Relaxed structures from a DFT study of a Se vacancy near the interface of amorphous HfO2 on monolayer WSe2

They can include metastable forms and reference structures, such as a clean host or a free molecule. Learned potentials proposed many of the starting structures, and made any amorphous part.

A periodic cell (H16Hf100O208Se63W32, charge -1, net moment 1 μB), relaxed in HSE06+D3(BJ):
419
Lattice="13.1978 11.4296 0 -13.1978 11.4296 0 0 0 20.1295" pbc="T T T"
Se -7.913 12.083 1.397
Se -4.584 6.404 1.527
Se -6.219 9.275 1.511
Se -11.242 12.07 1.544
Se -4.525 12.091 1.464
Se -6.276 14.921 1.504
Se -2.881 14.944 1.544
Se -2.91 3.509 1.556
Se 0.348 3.514 1.559
Se 3.655 3.467 1.565
Se -1.27 6.376 1.567
Se 2.009 6.371 1.608
Se 5.266 6.364 1.573
Se -2.9 9.249 1.562
Se 0.377 9.234 1.61
Se 10.278 9.236 1.593
Se -9.602 9.285 1.57
Se 3.627 9.267 1.638
Se 6.981 9.251 1.594
Se -1.252 12.092 1.602
Se 2 12.078 1.65
Se 5.291 12.106 1.633
Se 8.629 12.082 1.571
Se 11.914 12.084 1.59
Se 0.373 14.944 1.609
Se 3.627 14.919 1.632
Se 6.945 14.941 1.554
Se -4.584 17.812 1.552
Se -1.262 17.797 1.593
Se 1.994 17.815 1.616
Se 5.253 17.811 1.56
Se 0.351 20.655 1.595
W -7.909 8.346 3.149
W -9.513 11.249 3.131
W -6.246 11.262 3.061
W -7.901 13.839 3.138
W -4.581 13.977 3.132
W 1.996 2.532 3.205
W -1.287 2.563 3.231
W -6.241 5.447 3.17
W -2.939 5.43 3.19
W 0.347 5.406 3.229
W 3.651 5.369 3.222
W -4.581 8.319 3.17
W -1.286 8.272 3.232
W 5.303 8.287 3.216
W 8.619 8.276 3.226
W -12.836 11.13 3.25
W 10.268 11.141 3.245
W -2.946 11.15 3.208
W 6.982 11.154 3.241
W -1.289 13.994 3.248
W 8.624 14.004 3.198
W -6.249 16.821 3.169
W -2.933 16.839 3.203
W 3.639 16.853 3.242
W -1.288 19.7 3.248
W 2.005 19.738 3.248
W 2.011 8.269 3.274
W 0.355 11.125 3.29
W 3.655 11.142 3.303
W 1.993 13.984 3.291
W 5.313 14.023 3.257
W 0.353 16.851 3.263
Se 3.696 3.385 4.836
Se 5.314 6.343 4.816
Se -4.602 6.413 4.815
Se -9.485 9.362 4.828
Se -6.274 9.376 4.758
Se -4.669 12.122 4.817
Se -6.259 14.842 4.77
Se -2.986 14.935 4.847
Se 7.006 14.996 4.837
Se -4.608 17.76 4.837
Se 5.319 17.877 4.796
Se -2.945 3.541 4.859
Se 0.366 3.505 4.877
Se 2.002 6.323 4.88
Se -1.309 6.362 4.878
Se -2.96 9.244 4.862
Se 0.345 9.203 4.923
Se 3.678 9.207 4.922
Se 6.965 9.226 4.874
Se 10.258 9.227 4.898
Se -11.118 12.093 4.875
Se -1.329 12.09 4.906
Se 5.353 12.124 4.923
Se 8.628 12.119 4.885
Se 11.92 12.098 4.9
Se 0.333 14.956 4.924
Se 3.648 14.962 4.91
Se -1.315 17.791 4.901
Se 2.004 17.831 4.894
Se 0.361 20.662 4.91
Se 1.997 12.08 4.954
H 5.846 6.644 7.034
H -7.35 6.675 7.043
H 2.877 5.771 7.092
H 2.905 17.231 7.062
H -4.703 7.081 7.314
O -7.741 14.876 7.288
O 5.456 14.871 7.264
H -4.707 18.475 7.303
H 0.385 0.352 7.515
H 0.386 11.779 7.537
O 3.545 6.105 7.699
O 0.156 10.853 7.704
O 3.554 17.541 7.703
O 0.149 22.291 7.702
O 0.964 2.104 7.763
O -2.2 2.498 7.832
O 0.958 13.504 7.778
O -2.233 13.974 7.809
O -7.043 6.328 7.889
O 6.149 6.313 7.889
O -4.781 7.743 8.01
O 8.409 7.721 7.985
Hf -7.229 13.192 8.141
Hf 5.973 13.168 8.092
O -10.363 9.38 8.195
O 2.825 9.404 8.203
O -9.157 12.399 8.265
O 4.039 12.404 8.289
O -0.092 5.055 8.485
O -5.231 12.799 8.465
O 7.979 12.788 8.459
O -0.107 16.456 8.512
Hf -0.491 3.184 8.607
O 1.058 7.675 8.559
Hf -0.504 14.572 8.611
O 1.05 19.101 8.55
Hf 4.992 4.732 8.735
Hf 5.007 16.151 8.715
O -1.248 8.635 8.929
O 6.042 11.159 8.937
O -1.254 20.062 8.902
O -2.504 6.39 9.047
O -7.16 11.157 8.952
O -2.511 17.817 9.032
Hf 3.013 7.54 9.107
Hf 0.675 9.653 9.106
Hf -10.789 13.329 9.071
Hf 2.409 13.327 9.094
O 3.191 15.228 9.137
Hf 2.997 18.954 9.115
Hf 0.656 21.081 9.1
O 3.176 3.812 9.165
Hf -3.175 8.249 9.335
O -8.182 8.53 9.344
O 5.029 8.558 9.309
Hf -9.115 10.484 9.277
Hf 4.093 10.495 9.288
Hf -3.272 13.469 9.333
Hf -3.181 19.678 9.3
Hf 9.935 13.449 9.35
Hf -6.357 7.494 9.488
Hf 6.835 7.486 9.471
Hf -0.444 6.696 9.57
O -4.431 15.18 9.614
O 8.785 15.171 9.621
Hf -0.453 18.116 9.557
O -3.328 11.245 9.696
O 9.871 11.214 9.723
O -7.395 14.341 9.736
O 5.838 14.355 9.695
O 8.119 9.194 9.84
O -11.081 11.405 9.791
O 2.119 11.403 9.829
O -5.065 9.205 9.877
Hf -5.386 11.235 9.891
Hf 7.818 11.225 9.875
O 0.836 2.9 10.226
O 4.13 6.12 10.192
O -1.384 12.774 10.17
O 0.864 14.37 10.226
O -6.699 16.901 10.19
O 6.489 16.94 10.182
O 4.072 17.464 10.217
O -1.468 1.328 10.303
O -1.884 3.64 10.316
O -1.909 15.058 10.336
Hf -3.259 5.181 10.608
O 1.661 6.215 10.617
O 2.267 9.027 10.63
Hf -3.274 16.612 10.596
O 1.643 17.675 10.612
O 2.252 20.475 10.62
O -4.378 7.04 10.744
O -4.398 18.458 10.711
O -0.139 10.568 10.919
O -0.142 22.007 10.908
Hf 2.342 4.326 11.024
Hf 7.313 14.745 11.03
Hf -5.891 14.757 11.042
Hf 2.385 15.796 10.997
O -4.832 12.88 11.09
O 8.376 12.873 11.094
O -10.016 13.539 11.117
O 3.2 13.567 11.121
O -0.057 8.007 11.207
O -2.691 9.001 11.24
O -0.078 19.446 11.194
O -2.705 20.405 11.209
O -8.9 10.764 11.343
Hf -2.019 11.146 11.276
O -1.616 6.067 11.407
O 4.314 10.762 11.351
Hf 11.16 11.091 11.354
O -1.626 17.495 11.391
O 6.402 7.847 11.565
O -6.805 7.85 11.589
O -6.124 10.501 11.703
O 7.084 10.492 11.687
Hf -0.578 2.612 11.806
Hf -11.503 10.993 11.818
Hf -0.536 14.086 11.781
Hf 5.245 6.075 11.896
Hf 1.684 10.954 11.853
Hf 5.233 17.5 11.898
O -4.346 4.351 12.121
Hf 1.744 7.71 12.138
Hf 8.467 8.739 12.061
Hf -4.735 8.771 12.094
O -4.347 15.771 12.121
Hf 1.717 19.17 12.123
O -6.906 13.337 12.325
O 6.28 13.329 12.292
O 0.859 4.181 12.389
O 3.769 4.698 12.364
Hf -8.811 12.708 12.421
Hf 4.378 12.708 12.423
O 0.898 15.65 12.388
O 3.775 16.112 12.393
O 3.847 7.806 12.475
O -6.864 15.869 12.541
O 6.346 15.877 12.514
O 3.817 19.236 12.465
O 0.754 1.223 12.644
Hf -7.918 9.372 12.609
Hf 5.304 9.366 12.603
O -1.972 12.721 12.608
Hf -1.48 7.649 12.672
O 0.74 12.65 12.66
Hf -1.491 19.065 12.662
O 11.265 12.639 12.769
O -3.835 10.65 12.912
O 9.376 10.654 12.883
Hf 7.634 11.948 13.122
O 1.386 9.446 13.179
Hf -5.557 11.946 13.153
O 1.356 20.926 13.161
O -1.47 3.693 13.305
O -10.257 11.598 13.339
O 2.937 11.591 13.345
O -1.389 15.125 13.335
O -3.444 19.458 13.495
O 0.449 6.997 13.555
O -3.446 8.081 13.555
O -7.611 11.286 13.624
O 5.604 11.289 13.619
O 0.449 18.492 13.582
O -6.055 8.943 13.717
O 7.179 8.92 13.69
O -1.285 20.935 13.672
O -1.216 9.447 13.763
O -4.604 13.666 13.8
O 8.553 13.684 13.784
Hf -5.335 15.638 13.946
Hf 7.849 15.662 13.933
O -9.517 13.909 13.97
O 3.678 13.894 13.988
Hf -0.033 5.008 14.1
O -5.223 6.228 14.134
O 5.277 6.312 14.061
Hf 0.049 16.458 14.139
O -5.192 17.633 14.118
O 5.226 17.731 14.067
O -1.789 6.194 14.158
Hf -2.63 13.808 14.217
O -1.742 17.607 14.153
Hf -2.681 2.386 14.265
Hf 4.314 4.354 14.41
Hf -11.332 12.969 14.449
Hf 4.273 15.774 14.429
Hf 1.859 12.947 14.465
O 2.758 5.599 14.602
O -8.404 8.999 14.631
O 4.863 8.991 14.625
O 2.68 17.01 14.596
O 0.625 3.08 14.814
Hf -2.902 9.954 14.796
Hf 10.242 10.024 14.781
O 0.677 14.538 14.854
Hf 6.674 7.536 15.091
Hf -6.586 7.552 15.096
Hf 0.392 9.334 15.146
O 7.688 11.358 15.107
O -5.551 11.455 15.147
O -2.668 11.988 15.107
O -6.94 15.291 15.091
O 6.231 15.282 15.063
O -3.591 15.665 15.148
Hf 0.341 20.85 15.052
O -3.598 4.256 15.152
Hf -3.464 6.483 15.2
Hf -3.427 17.908 15.164
Hf 3.482 18.712 15.249
Hf 3.563 7.294 15.258
O 10.2 12.069 15.307
O -11.978 11.247 15.432
O 1.208 11.241 15.452
Hf 5.638 10.731 15.566
Hf -7.603 10.76 15.58
O 2.224 8.674 15.778
O 2.034 20.003 15.768
O -3.027 19.774 15.933
O -2.988 8.293 16.021
O -1.267 21.75 16.016
O -1.727 2.581 16.117
O -0.077 5.134 16.104
O -1.718 14.028 16.1
O -1.235 10.158 16.189
O -0.051 16.6 16.165
O -8.035 7.104 16.41
O 5.244 7.106 16.42
O 2.256 2.09 16.461
O 4.226 3.964 16.512
O -5.275 6.91 16.461
O 2.284 13.493 16.478
O 4.222 15.401 16.534
O -5.218 18.28 16.452
O -0.015 7.84 16.644
O -6.579 9.381 16.622
O 6.694 9.366 16.61
O 6.077 12.561 16.649
O -7.164 12.566 16.715
O -9.219 11.103 16.809
O 4.031 11.076 16.817
O -0.335 19.44 16.845
Hf 0.214 3.206 16.886
Hf 8.306 12.196 16.939
O -5.101 14.285 16.915
O 8.125 14.272 16.867
Hf 0.22 14.635 16.914
O -3.647 10.64 16.96
Hf -1.794 11.988 17.048
Hf -4.983 12.202 17.028
O -3.092 5.822 17.147
O 3.011 6.584 17.078
Hf 11.38 11.995 17.149
Hf -7.025 14.838 17.094
Hf 6.187 14.786 17.053
O -2.983 17.24 17.085
O 2.921 18.004 17.064
O 9.619 10.594 17.166
Hf -3.111 3.722 17.299
Hf -3.126 15.131 17.256
Hf -11.272 11.588 17.401
Hf 1.937 11.564 17.407
O 0.064 1.183 17.597
O 0.064 12.597 17.581
Hf -0.758 6.182 17.819
Hf 1.753 7.998 17.823
Hf 1.65 19.421 17.829
Hf -2.387 20.323 17.796
Hf -2.627 8.989 17.892
O -3.259 13.063 17.92
Hf -0.844 17.53 17.913
O 9.954 13.105 18.009
O 6.436 16.551 18.005
Hf 3.186 3.141 18.071
O -1.3 4.144 18.134
Hf 3.2 14.52 18.085
O -6.738 16.574 18.054
Hf 4.766 6.482 18.243
O -1.316 15.505 18.168
Hf 4.684 17.866 18.214
O 1.397 3.791 18.338
Hf -5.093 6.389 18.321
O 1.387 9.93 18.277
Hf -5.013 17.869 18.336
O 1.38 21.375 18.281
Hf 5.081 11.919 18.43
O 1.405 15.161 18.38
O 7.315 11.48 18.544
Hf -8.169 11.955 18.471
O 8.877 8.376 18.609
Hf -6.27 9.388 18.61
Hf 7.095 9.432 18.567
O -5.927 11.433 18.61
O 5.217 13.994 18.649
O -4.425 8.386 18.671
O 11.745 10.529 18.703
O -8.011 14.032 18.668
O -1.824 7.52 18.814
O -1.695 10.648 18.766
O 3.112 12.54 18.789
O -10.123 12.587 18.777
O 0.822 6.62 18.86
O -6.808 7.441 18.919
O 6.488 7.494 18.925
O -4.19 16.006 18.932
O 0.781 18.031 18.879
O -1.948 18.816 18.931
O 3.555 19.461 18.931
H -0.511 21.838 18.907
O -4.247 4.545 18.953
O 3.655 8.08 18.956
O 3.621 4.982 19.13
O -8.059 10.072 19.137
H -0.797 10.518 19.094
O 3.595 16.368 19.148
H 2.711 5.312 19.231
H -9.169 8.867 19.166
H 4.158 8.908 19.177
O 5.277 10.088 19.18
H 2.679 16.674 19.268
H -4.71 15.443 19.513
H 8.446 15.393 19.529

A periodic cell (H16Hf100O208Se63W32, charge -2), relaxed in HSE06+D3(BJ):
419
Lattice="13.1978 11.4296 0 -13.1978 11.4296 0 0 0 20.1295" pbc="T T T"
Se -7.909 12.058 1.357
Se -4.458 12.09 1.414
Se -4.574 6.404 1.514
Se -2.873 9.24 1.547
Se -6.188 9.3 1.494
Se -11.265 12.074 1.532
Se -6.282 14.876 1.528
Se -2.853 14.946 1.517
Se 6.952 14.941 1.547
Se -4.588 17.795 1.542
Se 5.267 17.825 1.539
Se -2.915 3.507 1.559
Se 0.333 3.518 1.561
Se 3.647 3.454 1.57
Se 5.264 6.333 1.589
Se -1.26 6.366 1.579
Se 2.009 6.357 1.627
Se 0.393 9.22 1.616
Se 6.971 9.236 1.601
Se 10.274 9.229 1.592
Se -9.601 9.313 1.562
Se -1.223 12.084 1.588
Se 2.018 12.068 1.649
Se 5.293 12.102 1.634
Se 8.627 12.078 1.572
Se 11.906 12.085 1.596
Se 0.395 14.942 1.59
Se 3.64 14.921 1.62
Se -1.256 17.8 1.575
Se 2.007 17.819 1.596
Se 0.349 20.66 1.584
Se 3.63 9.247 1.654
W -6.183 11.325 3.005
W -4.563 8.321 3.15
W -7.898 8.365 3.122
W -9.533 11.306 3.119
W -4.513 13.936 3.108
W 1.969 2.529 3.204
W -1.296 2.563 3.236
W 3.646 5.344 3.235
W -2.941 5.43 3.191
W 0.344 5.396 3.246
W -6.236 5.454 3.156
W -1.275 8.267 3.235
W 5.304 8.264 3.228
W 8.621 8.258 3.222
W -12.843 11.128 3.247
W -2.923 11.145 3.189
W 6.983 11.149 3.242
W 10.262 11.135 3.245
W -7.993 13.75 3.161
W -1.267 13.997 3.229
W 8.62 14.001 3.199
W -6.237 16.797 3.167
W -2.922 16.834 3.188
W 0.368 16.851 3.241
W 3.654 16.862 3.223
W -1.283 19.697 3.237
W 2.008 19.74 3.227
W 2.015 8.259 3.29
W 0.372 11.119 3.286
W 3.665 11.133 3.308
W 2.009 13.985 3.28
W 5.319 14.026 3.251
Se -6.258 9.425 4.703
Se -6.257 14.771 4.727
Se 5.328 6.307 4.821
Se -4.605 6.425 4.806
Se -9.48 9.387 4.794
Se -4.639 12.114 4.817
Se -2.963 14.929 4.832
Se 7.004 15.006 4.831
Se -4.599 17.739 4.833
Se 5.328 17.902 4.776
Se 3.666 3.357 4.863
Se -2.954 3.542 4.861
Se 0.352 3.495 4.889
Se 2.003 6.31 4.894
Se -1.315 6.36 4.886
Se -2.954 9.245 4.851
Se 0.349 9.202 4.928
Se 3.686 9.197 4.933
Se 6.971 9.213 4.871
Se 10.26 9.213 4.891
Se -11.129 12.098 4.884
Se -1.315 12.093 4.889
Se 2.008 12.083 4.949
Se 5.359 12.127 4.922
Se 8.626 12.115 4.886
Se 11.914 12.092 4.899
Se 0.348 14.96 4.906
Se 3.657 14.974 4.897
Se -1.302 17.785 4.883
Se 2.016 17.834 4.874
Se 0.368 20.654 4.897
H 2.932 5.832 7.034
H -7.325 6.608 7.026
H 5.87 6.677 7.029
H 2.927 17.251 7.021
H -4.729 7.072 7.285
O -7.723 14.895 7.285
O 5.431 14.866 7.274
H -4.696 18.519 7.312
H 0.398 0.346 7.505
H 0.368 11.783 7.529
O 3.551 6.126 7.713
O 0.133 10.865 7.723
O 3.549 17.529 7.703
O 0.161 22.286 7.699
O 0.96 2.076 7.775
O -2.239 2.542 7.803
O 0.968 13.536 7.772
O -2.197 13.93 7.841
O -7.033 6.281 7.888
O 6.157 6.351 7.892
O -4.804 7.727 7.989
O 8.424 7.748 8.011
Hf -7.207 13.212 8.136
Hf 5.957 13.154 8.072
O -10.373 9.414 8.204
O 2.821 9.381 8.207
O -9.14 12.423 8.278
O 4.024 12.389 8.279
O 7.96 12.784 8.44
O -0.118 5.021 8.519
O -5.209 12.805 8.488
O -0.087 16.486 8.501
Hf -0.507 3.133 8.606
O 1.039 7.672 8.556
Hf -0.489 14.616 8.609
O 1.063 19.104 8.563
Hf 5.006 4.75 8.716
Hf 4.993 16.137 8.735
O -1.266 8.629 8.911
O 6.029 11.143 8.942
O -7.147 11.185 8.946
O -1.244 20.068 8.928
O -2.522 6.384 9.03
O 3.196 3.805 9.133
Hf 2.982 7.525 9.126
Hf 0.642 9.649 9.113
Hf -10.783 13.334 9.081
Hf 2.407 13.326 9.085
O -2.5 17.824 9.054
Hf 3.028 18.976 9.089
Hf 0.688 21.087 9.093
O 3.173 15.246 9.19
Hf -3.194 8.244 9.3
O -8.152 8.583 9.28
Hf -9.094 10.508 9.279
Hf 4.074 10.481 9.287
Hf 9.917 13.468 9.324
Hf -3.171 19.684 9.335
O 5.005 8.53 9.36
Hf -3.261 13.45 9.355
Hf -6.379 7.476 9.466
Hf 6.842 7.509 9.49
Hf -0.464 6.681 9.56
O -4.413 15.173 9.636
O 8.763 15.174 9.604
Hf -0.441 18.133 9.57
O -3.329 11.208 9.727
O 9.866 11.248 9.691
O 5.808 14.311 9.696
O -7.358 14.379 9.726
O -5.09 9.189 9.848
O -11.066 11.411 9.823
O 2.106 11.406 9.808
O 8.137 9.212 9.88
Hf -5.379 11.221 9.889
Hf 7.802 11.242 9.881
O -1.376 1.344 10.152
O 0.87 2.942 10.221
O 4.056 6.03 10.23
O 0.823 14.319 10.236
O 6.51 16.86 10.201
O -6.717 16.971 10.183
O 4.191 17.609 10.164
O -1.917 3.622 10.335
O -1.478 12.752 10.315
O -1.886 15.068 10.322
Hf -3.283 5.175 10.59
O 1.636 6.247 10.613
O 2.243 9.045 10.63
Hf -3.258 16.617 10.614
O 1.693 17.638 10.622
O 2.268 20.46 10.633
O -4.406 7.023 10.711
O -4.373 18.475 10.747
O -0.155 10.572 10.922
O -0.134 21.995 10.907
Hf 2.392 4.369 10.993
Hf 7.279 14.764 11.02
Hf 2.318 15.738 11.04
O -4.814 12.867 11.116
O 8.353 12.883 11.074
O 3.171 13.541 11.129
O -9.988 13.573 11.116
Hf -5.867 14.733 11.055
O -0.082 8.013 11.199
O -2.714 8.971 11.213
O -0.054 19.427 11.209
O -2.685 20.436 11.24
O -8.877 10.763 11.347
O 4.296 10.764 11.349
Hf 11.186 11.149 11.26
O -1.636 6.064 11.387
Hf -2.052 11.087 11.364
O -1.615 17.493 11.414
O -6.803 7.845 11.56
O 6.397 7.857 11.598
O -6.115 10.491 11.698
O 7.068 10.503 11.7
Hf -0.531 2.654 11.771
Hf -11.51 10.945 11.846
Hf 1.681 10.986 11.832
Hf -0.595 14.035 11.814
Hf 5.234 6.074 11.9
Hf 5.247 17.504 11.896
O -4.365 4.34 12.111
Hf 1.713 7.736 12.132
Hf -4.74 8.73 12.062
Hf 8.467 8.78 12.095
O -4.34 15.786 12.134
Hf 1.751 19.137 12.136
O -6.917 13.322 12.303
O 6.283 13.337 12.318
O 3.763 16.137 12.349
O 0.899 4.222 12.381
O 3.778 4.684 12.396
Hf -8.821 12.706 12.423
Hf 4.381 12.703 12.423
O 0.842 15.6 12.4
O 3.817 7.809 12.47
O -6.844 15.881 12.514
O 3.846 19.238 12.486
O 0.74 1.216 12.649
Hf -7.896 9.366 12.615
Hf 5.283 9.374 12.61
O 11.225 12.72 12.591
O 6.313 15.858 12.551
Hf -1.499 7.634 12.661
O 0.743 12.648 12.653
Hf -1.475 19.075 12.677
O -1.944 12.638 12.778
O -3.825 10.65 12.892
O 9.358 10.651 12.912
Hf -5.568 11.941 13.14
Hf 7.636 11.949 13.146
O 1.35 9.487 13.169
O 1.383 20.872 13.177
O -1.395 3.693 13.32
O -10.263 11.589 13.338
O 2.934 11.595 13.346
O -1.483 15.121 13.313
O -3.449 8.026 13.499
O 0.452 18.413 13.548
O 0.441 7.059 13.585
O -7.599 11.284 13.635
O 5.584 11.288 13.624
O -3.444 19.511 13.555
O -6.025 8.912 13.69
O 7.15 8.95 13.726
O -1.289 9.498 13.682
O -4.652 13.686 13.791
O 8.596 13.662 13.792
O -1.212 20.869 13.77
Hf 7.86 15.636 13.938
Hf -5.351 15.665 13.946
O -9.524 13.894 13.985
O 3.673 13.908 13.967
Hf 0.04 5.023 14.128
O -5.198 6.201 14.116
O -1.751 6.17 14.146
O 5.232 6.304 14.072
Hf -0.043 16.434 14.107
O -5.223 17.66 14.146
O 5.278 17.741 14.06
Hf -2.629 2.373 14.206
O -1.791 17.625 14.166
Hf -2.689 13.814 14.277
Hf 4.266 4.346 14.432
Hf 4.324 15.777 14.401
Hf -11.343 12.946 14.458
Hf 1.856 12.963 14.456
O 2.683 5.593 14.595
O -8.337 8.986 14.636
O 4.805 9.003 14.634
O 2.762 17.011 14.596
O 0.669 3.102 14.836
Hf -2.96 10.018 14.787
Hf 10.297 9.952 14.794
O 0.612 14.501 14.823
O -3.595 4.23 15.138
Hf -6.525 7.539 15.107
Hf 6.614 7.554 15.098
Hf 0.331 9.402 15.071
O -5.515 11.363 15.122
O 7.639 11.464 15.144
O 10.549 11.982 15.091
O -6.973 15.283 15.062
O 6.261 15.283 15.095
Hf -3.432 6.472 15.163
O -3.603 15.689 15.164
Hf -3.465 17.915 15.211
Hf 0.394 20.764 15.151
Hf 3.49 7.292 15.252
O -2.993 12.062 15.305
Hf 3.563 18.708 15.254
O -11.993 11.242 15.444
O 1.21 11.243 15.441
Hf -7.569 10.726 15.589
Hf 5.596 10.765 15.582
O 2.057 8.595 15.768
O 2.222 20.089 15.769
O -3.032 8.337 15.939
O -1.276 10.311 16.028
O -2.987 19.723 16.024
O -1.719 2.598 16.088
O -0.049 5.163 16.149
O -1.741 14.01 16.13
O -0.082 16.561 16.11
O -1.236 21.582 16.197
O -7.959 7.085 16.421
O 5.169 7.123 16.418
O 2.268 2.075 16.472
O 4.213 3.973 16.527
O -5.22 6.823 16.455
O 7.924 6.932 16.472
O 2.254 13.512 16.463
O 4.226 15.383 16.511
O -6.497 9.349 16.603
O -0.02 19.262 16.637
O 6.611 9.406 16.654
O -7.123 12.561 16.671
O 6.028 12.564 16.717
O -0.297 8.003 16.806
O -9.183 11.091 16.81
O 3.981 11.097 16.824
Hf 0.225 3.197 16.902
O 9.547 10.642 16.941
O -5.082 14.274 16.869
O 8.095 14.281 16.912
Hf 0.199 14.635 16.894
Hf 11.408 11.99 17.039
Hf -4.912 12.196 16.96
Hf 8.214 12.202 17.03
O -2.967 5.802 17.071
O 2.93 6.59 17.067
Hf -7.019 14.798 17.058
Hf 6.17 14.826 17.096
O 3.001 17.99 17.067
Hf -3.121 3.702 17.246
O -3.594 10.596 17.167
Hf -1.832 11.991 17.153
O -3.103 17.253 17.158
Hf -3.127 15.151 17.317
Hf -11.248 11.563 17.399
Hf 1.907 11.588 17.407
O 0.061 1.169 17.575
O 0.053 12.61 17.601
Hf 1.652 7.999 17.826
Hf -2.423 8.894 17.808
Hf -0.768 17.615 17.821
Hf 1.753 19.415 17.816
Hf -0.833 6.094 17.893
O 9.94 13.062 17.909
Hf -2.631 20.429 17.895
O -3.257 13.102 18.015
O -6.768 16.573 17.996
Hf 3.193 3.104 18.086
Hf 3.18 14.564 18.069
O -1.308 15.576 18.137
O 6.452 16.554 18.064
O -1.312 4.072 18.157
Hf 4.686 6.458 18.225
Hf 4.753 17.891 18.244
O 1.391 21.351 18.248
Hf -5.03 6.426 18.346
O 1.368 9.948 18.29
O 1.39 15.207 18.342
Hf -5.097 17.829 18.335
O 1.398 3.753 18.364
Hf -8.119 11.932 18.465
Hf 5.015 11.951 18.466
O -4.327 8.36 18.602
Hf -6.122 9.421 18.59
Hf 6.927 9.405 18.635
O 7.273 11.448 18.621
O -5.897 11.47 18.56
O -7.995 14.02 18.639
O 8.768 8.406 18.682
O -1.475 10.528 18.706
O 5.181 14.017 18.678
O 11.48 10.662 18.768
O -10.095 12.555 18.778
O 3.065 12.582 18.785
O -1.83 18.958 18.812
O -4.183 4.57 18.921
O 0.784 6.607 18.868
O -1.931 7.385 18.909
O -6.721 7.475 18.909
O 6.391 7.458 18.941
O 3.557 8.055 18.942
H -0.537 10.408 18.926
O 0.814 18.043 18.856
O 3.642 19.486 18.938
O -4.268 15.979 18.959
O 3.59 4.96 19.133
H -9.053 8.89 19.15
O -7.96 10.049 19.094
O 3.613 16.389 19.138
H -0.836 21.976 19.138
H 4.022 8.885 19.202
O 5.151 10.105 19.208
H 2.674 5.266 19.26
H 2.706 16.723 19.261
H 8.522 15.432 19.521
H -4.764 15.421 19.57
